Relaxed structures: P-6m2 MoC(10-10) on I-4 ZnGa2Te4(100)

8 cells of MoC(10-10) on 1 of ZnGa2Te4(100), with [1-210] along [010]; the film is strained by +4.8% and +2.8% in the plane and −2.2% along its normal. The learned potential PET-MAD placed the film on the substrate, for up to three pairs of terminations. DFT then relaxed up to 6 Å on each side of the interface, with the rest of the substrate held and the rest of the film rigid, and the same atoms of each slab alone.

The interface (40 C, 16 Ga, 40 Mo, 32 Te and 8 Zn atoms), relaxed in r2SCAN+rVV10:
136
Lattice="5.9775 0 0 0 11.8225 0 0 0 50.4" pbc="T T F"
Te 4.536 7.309 7.454
Te 1.435 10.416 7.542
Ga 5.94 8.798 8.96
Zn 3.367 6.391 9.477
Ga 2.614 11.374 9.544
Te 1.415 1.615 10.547
Te 4.578 4.334 10.568
Te 1.5 7.566 10.808
Te 4.485 10.184 10.805
Zn 0.006 0.038 12.19
Ga 3.004 2.971 12.187
Ga 0.007 5.898 12.179
Te 4.397 7.489 13.578
Te 1.596 10.245 13.594
Te 4.569 1.577 13.781
Te 1.393 4.334 13.765
Ga 2.989 0 15.174
Zn 2.989 5.911 15.174
Ga 0 8.867 15.174
Te 1.409 1.577 16.567
Te 4.585 4.334 16.582
Te 1.58 7.489 16.77
Te 4.381 10.245 16.754
Zn 0 0 18.163
Ga 2.989 2.956 18.163
Ga 0 5.911 18.163
Te 4.397 7.489 19.555
Te 1.596 10.245 19.571
Te 1.393 4.334 19.743
Te 4.569 1.577 19.759
Ga 2.989 0 21.151
Zn 2.989 5.911 21.151
Ga 0 8.867 21.151
Te 1.409 1.577 22.544
Te 4.585 4.334 22.56
Te 1.58 7.489 22.747
Te 4.381 10.245 22.732
Zn 0 0 24.14
Ga 2.989 2.956 24.14
Ga 0 5.911 24.14
Te 4.397 7.489 25.533
Te 1.596 10.245 25.549
Te 4.569 1.577 25.736
Te 1.393 4.334 25.72
Zn 2.791 6.129 27.091
Ga 3.111 11.669 27.123
Ga 0.042 8.82 27.153
Te 1.281 1.253 28.397
Te 4.654 5.154 28.744
Te 1.379 7.405 28.842
Te 4.517 10.181 28.816
Ga 3.109 3.077 29.182
Zn 0.752 11.405 30.491
Te 4.129 1.169 30.769
Te 1.05 3.784 30.872
Ga 4.095 6.578 30.987
C 1.117 11.072 32.434
C 4.104 5.251 32.532
C 4.113 8.059 32.512
C 4.114 2.199 32.645
C 1.126 2.339 32.631
C 1.118 5.134 32.645
C 1.119 8.119 32.678
C 4.115 11.043 32.709
Mo 2.621 0.739 33.22
Mo 5.608 0.737 33.241
Mo 2.609 9.61 33.186
Mo 5.604 9.606 33.196
Mo 2.62 3.736 33.279
Mo 5.573 3.736 33.291
Mo 2.605 6.687 33.254
Mo 5.614 6.686 33.254
C 2.611 2.228 34.9
C 5.603 2.226 34.907
C 2.612 5.186 34.919
C 5.601 5.184 34.919
C 2.617 8.161 34.897
C 5.598 8.161 34.901
C 2.604 11.099 34.87
C 5.612 11.101 34.877
Mo 1.121 0.754 35.686
Mo 4.105 0.754 35.688
Mo 1.12 3.711 35.709
Mo 4.107 3.713 35.709
Mo 1.119 6.67 35.704
Mo 4.107 6.675 35.699
Mo 1.12 9.629 35.687
Mo 4.106 9.626 35.682
C 1.119 2.234 37.35
C 4.108 2.234 37.35
C 1.119 5.19 37.35
C 4.108 5.19 37.35
C 1.119 8.146 37.35
C 4.108 8.146 37.35
C 1.119 11.101 37.35
C 4.108 11.101 37.35
Mo 2.612 0.759 38.166
Mo 5.6 0.759 38.166
Mo 2.612 3.714 38.166
Mo 5.6 3.714 38.166
Mo 2.612 6.67 38.166
Mo 5.6 6.67 38.166
Mo 2.612 9.626 38.166
Mo 5.6 9.626 38.166
C 2.612 2.235 39.823
C 5.601 2.235 39.823
C 2.612 5.191 39.823
C 5.601 5.191 39.823
C 2.612 8.146 39.823
C 5.601 8.146 39.823
C 2.612 11.102 39.823
C 5.601 11.102 39.823
Mo 1.118 0.761 40.64
Mo 4.106 0.761 40.64
Mo 1.118 3.716 40.64
Mo 4.106 3.716 40.64
Mo 1.118 6.672 40.64
Mo 4.106 6.672 40.64
Mo 1.118 9.628 40.64
Mo 4.106 9.628 40.64
C 1.117 2.232 42.387
C 4.106 2.232 42.387
C 1.117 5.187 42.387
C 4.106 5.187 42.387
C 1.117 8.143 42.387
C 4.106 8.143 42.387
C 1.117 11.099 42.387
C 4.106 11.099 42.387
Mo 2.61 0.758 42.989
Mo 5.598 0.758 42.989
Mo 2.61 3.713 42.989
Mo 5.598 3.713 42.989
Mo 2.61 6.669 42.989
Mo 5.598 6.669 42.989
Mo 2.61 9.625 42.989
Mo 5.598 9.625 42.989

The strained slab of P-6m2 MoC(10-10) alone (40 C and 40 Mo atoms), relaxed in r2SCAN+rVV10:
80
Lattice="5.9775 0 0 0 11.8225 0 0 0 24" pbc="T T F"
C 1.098 2.253 6.856
C 4.087 2.253 6.856
C 1.098 5.209 6.856
C 4.087 5.208 6.856
C 1.098 8.165 6.856
C 4.087 8.164 6.856
C 1.098 11.12 6.856
C 4.087 11.12 6.856
Mo 2.592 0.776 7.368
Mo 5.581 0.781 7.368
Mo 2.592 3.732 7.368
Mo 5.581 3.736 7.368
Mo 2.592 6.688 7.368
Mo 5.581 6.692 7.368
Mo 2.592 9.643 7.368
Mo 5.581 9.648 7.368
C 2.593 2.251 9.06
C 5.581 2.253 9.061
C 2.593 5.206 9.06
C 5.581 5.209 9.061
C 2.593 8.162 9.06
C 5.581 8.165 9.061
C 2.593 11.117 9.06
C 5.581 11.12 9.061
Mo 1.098 0.777 9.844
Mo 4.087 0.777 9.844
Mo 1.098 3.733 9.844
Mo 4.087 3.733 9.844
Mo 1.098 6.688 9.844
Mo 4.087 6.688 9.844
Mo 1.098 9.644 9.844
Mo 4.087 9.644 9.844
C 1.099 2.253 11.498
C 4.088 2.253 11.498
C 1.099 5.209 11.498
C 4.088 5.209 11.498
C 1.099 8.165 11.498
C 4.088 8.165 11.498
C 1.099 11.12 11.498
C 4.088 11.12 11.498
Mo 2.591 0.778 12.314
Mo 5.58 0.778 12.314
Mo 2.591 3.733 12.314
Mo 5.58 3.733 12.314
Mo 2.591 6.689 12.314
Mo 5.58 6.689 12.314
Mo 2.591 9.645 12.314
Mo 5.58 9.645 12.314
C 2.592 2.254 13.971
C 5.58 2.254 13.971
C 2.592 5.21 13.971
C 5.58 5.21 13.971
C 2.592 8.166 13.971
C 5.58 8.166 13.971
C 2.592 11.121 13.971
C 5.58 11.121 13.971
Mo 1.097 0.78 14.788
Mo 4.086 0.78 14.788
Mo 1.097 3.736 14.788
Mo 4.086 3.736 14.788
Mo 1.097 6.691 14.788
Mo 4.086 6.691 14.788
Mo 1.097 9.647 14.788
Mo 4.086 9.647 14.788
C 1.097 2.251 16.534
C 4.086 2.251 16.534
C 1.097 5.206 16.534
C 4.086 5.206 16.534
C 1.097 8.162 16.534
C 4.086 8.162 16.534
C 1.097 11.118 16.534
C 4.086 11.118 16.534
Mo 2.59 0.777 17.137
Mo 5.578 0.777 17.137
Mo 2.59 3.733 17.137
Mo 5.578 3.733 17.137
Mo 2.59 6.688 17.137
Mo 5.578 6.688 17.137
Mo 2.59 9.644 17.137
Mo 5.578 9.644 17.137
